Relaxed structures from a DFT study of Ti on C's site at the intrinsic stacking fault on (111) in C (Fd-3m)

They can include metastable forms, forms that only their symmetry keeps from distorting, and reference structures, such as a clean host or a free molecule. Many lattices were held, and may come from another functional. Learned potentials proposed many of the starting structures, and made any amorphous part.

A periodic cell with the fault and a point defect at one site (263 C and 1 Ti atoms), relaxed in r2SCAN:
264
Lattice="7.5537 -4.3611 0 0 8.7223 0 0 0 22.6721" pbc="T T T"
C 3.778 -2.181 1.51
C 6.296 -2.181 1.511
C 0.001 0 1.51
C 2.519 0 1.51
C 5.037 0 1.51
C 1.26 2.18 1.51
C 3.778 2.18 1.511
C 6.296 2.18 1.51
C 0.001 4.361 1.51
C 2.519 4.361 1.51
C 5.037 4.361 1.51
C 1.26 6.541 1.511
C 5.036 -2.907 2.023
C 1.26 -0.727 2.024
C 3.777 -0.727 2.023
C 6.296 -0.727 2.023
C 0.001 1.454 2.023
C 2.519 1.454 2.024
C 5.037 1.454 2.023
C 1.26 3.634 2.023
C 3.778 3.634 2.023
C 6.296 3.634 2.023
C 0.001 5.814 2.023
C 2.519 5.814 2.023
C 5.036 -2.907 3.562
C 1.26 -0.727 3.563
C 3.777 -0.727 3.561
C 6.295 -0.727 3.562
C 0.001 1.454 3.562
C 2.519 1.454 3.563
C 5.038 1.454 3.562
C 1.26 3.634 3.561
C 3.779 3.634 3.562
C 6.296 3.634 3.561
C 0.001 5.814 3.562
C 2.519 5.814 3.562
C 6.295 -3.634 4.074
C 2.519 -1.455 4.074
C 5.035 -1.453 4.074
C 1.26 0.727 4.076
C 3.779 0.727 4.074
C 6.296 0.727 4.076
C 0.001 2.908 4.074
C 2.519 2.908 4.074
C 5.039 2.908 4.074
C 1.26 5.085 4.074
C 3.778 5.088 4.076
C 0.001 7.268 4.074
C 6.294 -3.634 5.612
C 5.034 -1.452 5.611
C 1.26 0.727 5.615
C 3.78 0.727 5.613
C 6.296 0.727 5.617
C 0 2.908 5.612
C 2.521 2.908 5.613
C 5.04 2.909 5.611
C 1.26 5.084 5.611
C 3.778 5.088 5.617
C 0.001 7.266 5.613
C 2.519 7.266 5.613
C 3.777 -2.18 6.129
C 6.289 -2.177 6.12
C 2.521 -0.002 6.125
C 5.036 0 6.129
C 1.26 2.183 6.125
C 3.785 2.184 6.12
C 6.297 2.181 6.129
C 0.001 4.36 6.129
C 2.519 4.36 6.129
C 5.038 4.362 6.129
C 7.553 4.36 6.125
C 1.26 6.534 6.12
C 3.776 -2.181 7.672
C 6.285 -2.175 7.653
C 2.524 -0.003 7.661
C 5.037 0.001 7.672
C 1.26 2.185 7.661
C 3.789 2.186 7.653
C 6.298 2.18 7.672
C 0 4.359 7.672
C 2.52 4.359 7.672
C 5.038 4.362 7.672
C 7.551 4.358 7.661
C 1.26 6.529 7.653
C 5.035 -2.905 8.183
C 7.533 -2.895 8.154
C 3.777 -0.727 8.188
C 6.293 -0.726 8.183
C 2.541 1.466 8.154
C 5.04 1.456 8.183
C 1.26 3.633 8.188
C 3.782 3.635 8.183
C 6.297 3.634 8.188
C 0.002 5.811 8.183
C 2.518 5.811 8.183
C 1.26 7.97 8.154
C 5.034 -2.905 9.728
C 7.539 -2.899 9.682
C 3.777 -0.727 9.736
C 6.292 -0.726 9.728
C 2.535 1.462 9.682
C 5.04 1.456 9.728
C 1.26 3.633 9.736
C 3.782 3.635 9.728
C 6.297 3.634 9.736
C 0.002 5.81 9.728
C 2.518 5.81 9.728
C 1.26 7.977 9.682
C 1.26 0.726 9.994
C 6.291 -3.628 10.247
C 7.547 -1.453 10.247
C 3.784 0.733 10.247
C 6.296 0.726 10.247
C 2.528 2.908 10.247
C 3.778 5.088 10.247
C 0.004 7.26 10.247
C 2.516 7.26 10.247
C 5.033 -1.452 10.252
C 5.041 2.909 10.252
C 1.26 5.082 10.252
C 5.025 -1.447 11.822
C 7.512 -1.418 11.831
C 3.831 0.746 11.831
C 6.296 0.726 11.818
C 2.562 2.943 11.831
C 5.048 2.914 11.822
C 7.545 2.852 11.831
C 1.26 5.074 11.822
C 3.778 5.088 11.818
C 6.243 5.107 11.831
C 2.528 7.213 11.831
Ti 1.26 0.727 11.852
C 6.271 -0.692 12.342
C 7.537 1.414 12.342
C 5.081 1.457 12.342
C 3.803 3.67 12.342
C 2.537 5.775 12.342
C 4.993 5.819 12.342
C 3.777 -0.727 12.353
C 1.26 3.633 12.352
C 6.297 3.635 12.352
C 7.3 -2.76 12.453
C 2.774 1.601 12.452
C 1.26 7.7 12.452
C 7.501 -2.877 13.936
C 3.775 -0.726 13.92
C 6.287 -0.715 13.917
C 7.549 1.44 13.917
C 2.573 1.485 13.935
C 5.052 1.455 13.917
C 1.26 3.631 13.92
C 3.787 3.646 13.917
C 6.298 3.635 13.92
C 2.525 5.801 13.917
C 5.022 5.816 13.917
C 1.26 7.933 13.935
C 5.033 -1.452 14.434
C 1.26 0.727 14.406
C 6.296 0.727 14.441
C 5.041 2.909 14.434
C 1.26 5.083 14.434
C 3.778 5.088 14.441
C 7.545 -1.439 14.452
C 3.795 0.728 14.452
C 2.529 2.922 14.452
C 7.547 2.891 14.452
C 6.278 5.089 14.452
C 2.527 7.252 14.452
C 5.036 -1.454 15.977
C 7.552 -1.447 15.982
C 1.26 0.727 15.961
C 3.785 0.725 15.982
C 6.295 0.727 15.981
C 2.521 2.915 15.982
C 5.037 2.907 15.977
C 7.549 2.901 15.982
C 1.26 5.087 15.977
C 3.777 5.088 15.981
C 6.288 5.086 15.982
C 2.524 7.262 15.982
C 3.78 -2.182 16.495
C 6.294 -2.18 16.492
C 2.52 -0.001 16.484
C 5.039 -0.001 16.495
C 1.26 2.182 16.485
C 3.779 2.181 16.492
C 6.293 2.179 16.495
C 0 4.364 16.495
C 2.519 4.364 16.495
C 5.034 4.36 16.495
C 1.26 6.539 16.492
C -0.001 8.721 16.484
C 3.779 -2.181 18.032
C 6.295 -2.181 18.03
C 0.002 0 18.026
C 2.518 0 18.026
C 5.038 -0.001 18.032
C 1.26 2.179 18.026
C 3.778 2.181 18.03
C 6.294 2.18 18.032
C 0.001 4.362 18.032
C 2.519 4.362 18.032
C 5.035 4.36 18.032
C 1.26 6.541 18.03
C 5.037 -2.908 18.544
C 1.26 -0.727 18.54
C 3.778 -0.727 18.542
C 6.296 -0.727 18.544
C 0.001 1.453 18.54
C 2.518 1.453 18.54
C 5.036 1.453 18.544
C 1.26 3.634 18.542
C 3.777 3.634 18.544
C 6.296 3.634 18.542
C 0.001 5.815 18.544
C 2.519 5.815 18.544
C 5.037 -2.908 20.082
C 1.26 -0.727 20.08
C 3.777 -0.727 20.081
C 6.296 -0.727 20.082
C 0.001 1.453 20.08
C 2.519 1.453 20.08
C 5.037 1.453 20.082
C 1.26 3.634 20.081
C 3.778 3.634 20.082
C 6.296 3.634 20.081
C 0.001 5.815 20.082
C 2.519 5.815 20.082
C 6.296 -3.634 20.593
C 2.519 -1.454 20.593
C 5.037 -1.454 20.593
C 1.26 0.727 20.592
C 3.778 0.727 20.593
C 6.296 0.727 20.594
C 0.001 2.907 20.593
C 2.519 2.907 20.593
C 5.037 2.907 20.594
C 1.26 5.088 20.594
C 3.778 5.088 20.594
C 0.001 7.269 20.593
C 6.296 -3.634 22.132
C 2.519 -1.454 22.132
C 5.037 -1.454 22.132
C 1.26 0.727 22.131
C 3.778 0.727 22.132
C 6.296 0.727 22.132
C 0.001 2.907 22.132
C 2.519 2.907 22.132
C 5.037 2.907 22.132
C 1.26 5.088 22.132
C 3.778 5.088 22.132
C 0.001 7.269 22.132
C 3.778 -2.181 22.644
C 6.296 -2.181 22.644
C 0.001 0 22.644
C 2.519 0 22.644
C 5.037 0 22.644
C 1.26 2.18 22.644
C 3.778 2.18 22.644
C 6.296 2.18 22.644
C 0.001 4.361 22.644
C 2.519 4.361 22.644
C 5.037 4.361 22.644
C 1.26 6.542 22.644

A periodic cell with the fault and a point defect at one site (263 C and 1 Ti atoms), relaxed in r2SCAN:
264
Lattice="7.5537 -4.3611 0 0 8.7223 0 0 0 22.6721" pbc="T T T"
C 3.777 -2.181 1.508
C 6.295 -2.18 1.509
C 0.001 0 1.508
C 2.518 0 1.508
C 5.036 0 1.508
C 1.26 2.18 1.508
C 3.777 2.181 1.509
C 6.296 2.181 1.508
C 0 4.361 1.508
C 2.519 4.361 1.508
C 5.037 4.361 1.508
C 1.26 6.542 1.509
C 5.036 -2.907 2.02
C 1.26 -0.726 2.021
C 3.777 -0.726 2.019
C 6.295 -0.727 2.02
C 0.001 1.454 2.021
C 2.518 1.454 2.021
C 5.037 1.454 2.02
C 1.259 3.633 2.019
C 3.778 3.635 2.02
C 6.296 3.635 2.019
C 0 5.815 2.02
C 2.519 5.815 2.02
C 5.036 -2.907 3.558
C 1.26 -0.727 3.56
C 3.776 -0.726 3.555
C 6.294 -0.727 3.558
C 0.001 1.453 3.56
C 2.518 1.453 3.56
C 5.037 1.454 3.558
C 1.259 3.632 3.555
C 3.778 3.635 3.558
C 6.297 3.635 3.555
C 0.001 5.814 3.558
C 2.518 5.814 3.558
C 6.295 -3.635 4.07
C 2.518 -1.454 4.07
C 5.032 -1.452 4.067
C 1.259 0.727 4.075
C 3.778 0.727 4.07
C 6.295 0.727 4.072
C 0 2.907 4.07
C 2.518 2.907 4.07
C 5.04 2.91 4.067
C 1.259 5.083 4.067
C 3.777 5.088 4.072
C 0.001 7.268 4.07
C 6.293 -3.633 5.608
C 5.03 -1.45 5.602
C 7.552 -1.453 5.608
C 1.259 0.727 5.616
C 3.779 0.728 5.608
C 6.295 0.727 5.611
C 2.521 2.908 5.608
C 5.043 2.911 5.602
C 1.259 5.08 5.602
C 3.777 5.088 5.611
C 0.001 7.266 5.608
C 2.518 7.266 5.608
C 6.282 -2.173 6.108
C 2.52 -0.001 6.127
C 5.034 0.002 6.123
C 1.259 2.182 6.126
C 3.791 2.188 6.108
C 6.298 2.181 6.123
C 0 4.358 6.123
C 2.519 4.358 6.123
C 5.038 4.363 6.123
C 7.553 4.36 6.127
C 1.259 6.526 6.108
C 3.775 6.542 6.123
C 6.273 -2.168 7.631
C 3.799 2.193 7.631
C 1.26 6.516 7.631
C 2.525 -0.004 7.668
C 5.036 0.004 7.666
C 7.551 -0.003 7.666
C 1.26 2.188 7.668
C 6.299 2.179 7.666
C 2.522 4.358 7.666
C 5.037 4.365 7.666
C 7.547 4.357 7.668
C 3.774 6.54 7.666
C 7.515 -2.885 8.152
C 3.778 -0.728 8.184
C 6.287 -0.72 8.177
C 7.553 1.443 8.177
C 2.558 1.476 8.153
C 5.047 1.457 8.177
C 1.259 3.635 8.185
C 3.786 3.641 8.178
C 6.294 3.633 8.185
C 2.52 5.804 8.177
C 5.026 5.818 8.177
C 1.26 7.95 8.153
C 7.323 -2.774 9.632
C 2.75 1.587 9.632
C 1.26 7.729 9.632
C 3.778 -0.727 9.728
C 6.272 -0.697 9.733
C 7.54 1.418 9.733
C 5.074 1.459 9.733
C 1.26 3.634 9.728
C 6.295 3.634 9.728
C 3.801 3.664 9.733
C 2.533 5.779 9.733
C 4.999 5.82 9.733
C 7.514 -1.422 10.243
C 3.826 0.746 10.243
C 2.559 2.939 10.243
C 7.547 2.856 10.243
C 6.247 5.107 10.243
C 2.526 7.217 10.243
C 5.026 -1.448 10.253
Ti 1.26 0.727 10.291
C 6.295 0.727 10.25
C 5.047 2.913 10.253
C 1.26 5.076 10.253
C 3.777 5.088 10.25
C 6.291 -3.629 11.831
C 5.034 -1.452 11.824
C 7.548 -1.453 11.831
C 3.782 0.732 11.831
C 6.296 0.727 11.824
C 2.525 2.908 11.831
C 5.039 2.909 11.824
C 1.26 5.085 11.824
C 3.777 5.088 11.824
C 0.003 7.262 11.831
C 2.516 7.262 11.831
C 1.26 0.727 12.108
C 3.778 -0.727 12.345
C 1.26 3.634 12.345
C 6.296 3.634 12.345
C 5.033 -2.906 12.351
C 7.54 -2.899 12.406
C 6.293 -0.725 12.351
C 2.534 1.462 12.406
C 5.04 1.455 12.351
C 3.78 3.636 12.351
C 0 5.811 12.351
C 2.519 5.811 12.351
C 1.26 7.978 12.406
C 5.032 -2.906 13.919
C 3.775 -0.725 13.919
C 6.292 -0.724 13.919
C 5.041 1.456 13.919
C 1.26 3.631 13.919
C 3.781 3.637 13.919
C 6.298 3.636 13.919
C 0 5.81 13.919
C 2.519 5.81 13.919
C 7.533 -2.895 13.961
C 2.54 1.466 13.961
C 1.26 7.97 13.961
C 5.034 -1.452 14.436
C 7.549 -1.447 14.45
C 3.786 0.728 14.45
C 6.295 0.727 14.436
C 2.524 2.914 14.45
C 5.039 2.909 14.436
C 7.551 2.9 14.45
C 1.259 5.085 14.436
C 3.777 5.088 14.436
C 2.522 7.261 14.45
C 1.26 0.727 14.465
C 6.287 5.089 14.45
C 2.523 -1.457 15.984
C 5.036 -1.453 15.978
C 1.26 0.727 15.99
C 3.783 0.725 15.984
C 6.295 0.727 15.978
C 0 2.913 15.984
C 2.52 2.913 15.984
C 5.037 2.908 15.978
C 7.55 2.904 15.984
C 1.259 5.088 15.978
C 3.778 5.088 15.978
C 6.29 5.086 15.984
C 3.779 -2.182 16.494
C 6.294 -2.179 16.493
C 2.521 -0.001 16.497
C 5.038 -0.001 16.494
C 1.26 2.184 16.496
C 3.779 2.182 16.493
C 6.294 2.18 16.494
C 0 4.363 16.494
C 2.519 4.364 16.494
C 5.035 4.36 16.494
C 7.552 4.36 16.496
C 1.26 6.54 16.493
C 3.779 -2.181 18.032
C 6.295 -2.18 18.031
C 2.52 0 18.032
C 5.038 -0.001 18.032
C 1.26 2.182 18.032
C 3.778 2.181 18.031
C 6.294 2.18 18.032
C 0.001 4.363 18.032
C 2.519 4.363 18.032
C 5.035 4.361 18.032
C 1.259 6.541 18.031
C -0.001 8.722 18.032
C 5.037 -2.908 18.544
C 1.26 -0.727 18.543
C 3.779 -0.727 18.544
C 6.296 -0.726 18.544
C 0 1.454 18.543
C 2.519 1.454 18.543
C 5.036 1.454 18.544
C 1.26 3.636 18.544
C 3.777 3.635 18.544
C 6.294 3.634 18.544
C 0 5.815 18.544
C 2.519 5.815 18.544
C 5.037 -2.907 20.082
C 1.26 -0.727 20.081
C 3.778 -0.727 20.082
C 6.296 -0.727 20.081
C 0.001 1.454 20.081
C 2.519 1.454 20.081
C 5.037 1.454 20.081
C 1.26 3.635 20.082
C 3.778 3.634 20.082
C 6.295 3.634 20.082
C 0.001 5.815 20.082
C 2.519 5.815 20.081
C 6.296 -3.634 20.593
C 2.519 -1.454 20.593
C 5.037 -1.454 20.593
C 1.26 0.727 20.592
C 3.778 0.727 20.593
C 6.296 0.727 20.593
C 0.001 2.908 20.593
C 2.519 2.908 20.593
C 5.037 2.907 20.594
C 1.26 5.089 20.593
C 3.778 5.088 20.593
C 0.001 7.269 20.593
C 6.296 -3.634 22.131
C 2.519 -1.453 22.131
C 5.037 -1.454 22.131
C 1.26 0.727 22.13
C 3.777 0.727 22.131
C 6.295 0.727 22.13
C 0.001 2.908 22.131
C 2.519 2.908 22.131
C 5.036 2.908 22.131
C 1.26 5.088 22.131
C 3.778 5.088 22.13
C 0.001 7.269 22.131
C 3.777 -2.18 22.643
C 6.295 -2.18 22.643
C 0.001 0.001 22.642
C 2.518 0 22.642
C 5.036 0 22.643
C 1.26 2.181 22.642
C 3.777 2.181 22.643
C 6.296 2.181 22.643
C 0 4.361 22.642
C 2.519 4.361 22.643
C 5.036 4.362 22.643
C 1.26 6.542 22.643

A periodic cell with the fault and a point defect at one site (263 C and 1 Ti atoms), relaxed in r2SCAN:
264
Lattice="7.5537 -4.3611 0 0 8.7223 0 0 0 22.6721" pbc="T T T"
C 3.777 -2.181 1.507
C 6.295 -2.18 1.506
C 0.001 0 1.505
C 2.518 0 1.507
C 5.036 0 1.505
C 1.259 2.181 1.507
C 3.777 2.181 1.507
C 6.296 2.181 1.506
C 0 4.361 1.506
C 2.518 4.361 1.505
C 5.037 4.361 1.507
C 1.259 6.541 1.507
C 5.036 -2.907 2.02
C 1.259 -0.727 2.019
C 3.777 -0.727 2.019
C 6.294 -0.726 2.018
C 0 1.454 2.019
C 2.518 1.454 2.021
C 5.037 1.454 2.019
C 1.259 3.635 2.019
C 3.778 3.635 2.019
C 6.297 3.635 2.018
C 0 5.815 2.02
C 2.518 5.813 2.018
C 5.036 -2.908 3.561
C 7.552 -2.907 3.558
C 3.777 -0.728 3.558
C 6.293 -0.726 3.556
C 2.518 1.454 3.561
C 5.038 1.454 3.558
C 1.258 3.635 3.558
C 3.778 3.635 3.558
C 6.297 3.635 3.556
C 0 5.815 3.56
C 2.518 5.812 3.556
C 1.259 7.994 3.558
C 6.295 -3.634 4.073
C 5.036 -1.454 4.073
C 7.549 -1.451 4.067
C 1.257 0.726 4.071
C 3.779 0.726 4.071
C 6.295 0.727 4.073
C 2.518 2.909 4.071
C 5.041 2.91 4.067
C 1.259 5.087 4.073
C 3.777 5.087 4.073
C 0.001 7.268 4.073
C 2.518 7.262 4.066
C 6.294 -3.634 5.616
C 5.036 -1.454 5.616
C 7.546 -1.449 5.601
C 1.255 0.724 5.609
C 3.781 0.724 5.609
C 6.295 0.727 5.616
C 2.518 2.912 5.609
C 5.044 2.912 5.601
C 1.258 5.088 5.616
C 3.778 5.088 5.616
C 0 7.268 5.616
C 2.518 7.259 5.601
C 6.294 -2.18 6.128
C 2.518 -0.022 6.106
C 5.038 -0.001 6.13
C 7.553 0.001 6.128
C 1.24 2.192 6.106
C 3.796 2.192 6.106
C 6.296 2.181 6.128
C 2.518 4.364 6.13
C 5.037 4.362 6.128
C 7.552 4.36 6.13
C 1.259 6.54 6.128
C 3.777 6.54 6.128
C 2.518 -0.011 7.638
C 1.25 2.186 7.638
C 3.786 2.186 7.639
C 3.778 -2.18 7.673
C 6.295 -2.183 7.673
C 5.041 -0.003 7.676
C 6.295 2.179 7.673
C 0.002 4.362 7.673
C 2.518 4.367 7.676
C 5.034 4.362 7.673
C 7.549 4.358 7.676
C 1.258 6.543 7.673
C 2.518 1.453 7.972
C 5.036 -2.908 8.188
C 7.548 -2.914 8.189
C 3.785 -0.729 8.189
C 6.302 -0.731 8.192
C 5.042 1.447 8.189
C 1.261 3.643 8.189
C 3.775 3.643 8.189
C 6.288 3.63 8.192
C 0 5.815 8.188
C 2.518 5.823 8.192
C 1.251 7.993 8.189
C 5.036 -2.908 9.735
C 7.497 -2.926 9.747
C 3.821 -0.767 9.747
C 6.308 -0.735 9.739
C 5.093 1.436 9.747
C 6.282 3.627 9.739
C 1.246 3.692 9.747
C 3.79 3.692 9.747
C 0 5.815 9.734
C 2.518 5.83 9.739
C 1.215 7.955 9.747
Ti 2.518 1.454 9.863
C 2.518 -1.451 10.268
C 5.062 -1.492 10.255
C 6.341 0.723 10.255
C 0.003 2.906 10.268
C 5.033 2.906 10.268
C 7.527 2.869 10.255
C 1.239 5.13 10.255
C 3.796 5.13 10.255
C 6.249 5.084 10.255
C 0.987 0.57 10.363
C 4.049 0.57 10.363
C 2.518 3.222 10.363
C 2.518 -1.452 11.834
C 5.045 -1.467 11.83
C 1.199 0.692 11.845
C 3.837 0.692 11.845
C 6.311 0.725 11.83
C 0.002 2.906 11.833
C 5.034 2.906 11.833
C 7.545 2.894 11.829
C 2.518 2.976 11.845
C 1.252 5.102 11.83
C 3.784 5.103 11.83
C 6.279 5.086 11.83
C 2.518 1.454 12.32
C 5.036 -2.908 12.358
C 7.535 -2.908 12.369
C 3.787 -0.743 12.369
C 6.298 -0.729 12.351
C 5.055 1.453 12.369
C 6.291 3.632 12.351
C 1.25 3.651 12.369
C 3.786 3.651 12.369
C 0 5.815 12.358
C 2.518 5.819 12.351
C 1.249 7.979 12.369
C 5.036 -2.908 13.92
C 7.547 -2.905 13.922
C 3.779 -0.734 13.922
C 6.295 -0.727 13.917
C 2.518 1.454 13.901
C 5.043 1.456 13.922
C 1.254 3.639 13.922
C 3.782 3.639 13.922
C 6.295 3.634 13.917
C 0 5.815 13.92
C 2.518 5.814 13.917
C 1.258 7.988 13.922
C 5.037 -1.455 14.438
C 7.551 -1.452 14.438
C 1.258 0.726 14.428
C 3.778 0.726 14.428
C 6.297 0.726 14.438
C 2.518 2.908 14.428
C 5.039 2.909 14.438
C 7.553 2.906 14.438
C 1.258 5.09 14.438
C 3.778 5.09 14.438
C 6.293 5.087 14.438
C 2.518 7.265 14.438
C 6.294 -3.635 15.974
C 2.519 -1.455 15.974
C 5.037 -1.454 15.974
C 1.261 0.728 15.969
C 3.776 0.728 15.969
C 6.296 0.726 15.974
C 0 2.908 15.974
C 2.518 2.906 15.969
C 5.037 2.908 15.974
C 1.26 5.089 15.974
C 3.777 5.089 15.974
C 0 7.268 15.974
C 3.778 -2.18 16.487
C 6.295 -2.181 16.487
C 0.001 0 16.485
C 2.518 0 16.484
C 5.036 0 16.485
C 1.26 2.181 16.484
C 3.777 2.181 16.484
C 6.295 2.18 16.487
C 0.001 4.361 16.487
C 2.518 4.361 16.485
C 5.036 4.361 16.487
C 1.259 6.542 16.487
C 3.778 -2.18 18.025
C 6.295 -2.181 18.025
C 0.001 0 18.024
C 2.519 0.001 18.023
C 5.036 0 18.024
C 1.26 2.18 18.024
C 3.777 2.18 18.023
C 6.295 2.18 18.025
C 0.001 4.361 18.025
C 2.519 4.361 18.024
C 5.036 4.361 18.025
C 1.26 6.542 18.025
C 5.036 -2.907 18.538
C 1.26 -0.727 18.537
C 3.777 -0.727 18.537
C 6.295 -0.727 18.537
C 0.001 1.454 18.537
C 2.519 1.454 18.536
C 5.036 1.454 18.537
C 1.26 3.634 18.537
C 3.777 3.634 18.537
C 6.296 3.634 18.537
C 0.001 5.815 18.538
C 2.519 5.815 18.537
C 5.037 -2.907 20.076
C 1.26 -0.727 20.076
C 3.777 -0.727 20.076
C 6.295 -0.727 20.076
C 0.001 1.454 20.076
C 2.519 1.454 20.075
C 5.036 1.454 20.076
C 1.26 3.634 20.076
C 3.778 3.634 20.076
C 6.296 3.634 20.076
C 0.001 5.815 20.076
C 2.519 5.815 20.076
C 6.296 -3.634 20.588
C 2.519 -1.454 20.588
C 5.036 -1.454 20.588
C 1.26 0.727 20.588
C 3.777 0.727 20.588
C 6.295 0.727 20.588
C 0.001 2.907 20.588
C 2.519 2.907 20.588
C 5.037 2.907 20.588
C 1.26 5.088 20.588
C 3.778 5.088 20.588
C 0.001 7.269 20.588
C 6.295 -3.634 22.127
C 2.518 -1.454 22.127
C 5.036 -1.454 22.127
C 1.26 0.727 22.127
C 3.777 0.727 22.127
C 6.295 0.727 22.127
C 0.001 2.907 22.127
C 2.518 2.907 22.127
C 5.036 2.908 22.127
C 1.26 5.088 22.127
C 3.777 5.088 22.127
C 0.001 7.269 22.127
C 3.778 -2.181 22.64
C 6.295 -2.18 22.64
C 0.001 0 22.639
C 2.518 0 22.64
C 5.036 0 22.639
C 1.26 2.18 22.64
C 3.777 2.18 22.64
C 6.296 2.181 22.64
C 0 4.361 22.64
C 2.518 4.361 22.639
C 5.036 4.361 22.64
C 1.259 6.541 22.64
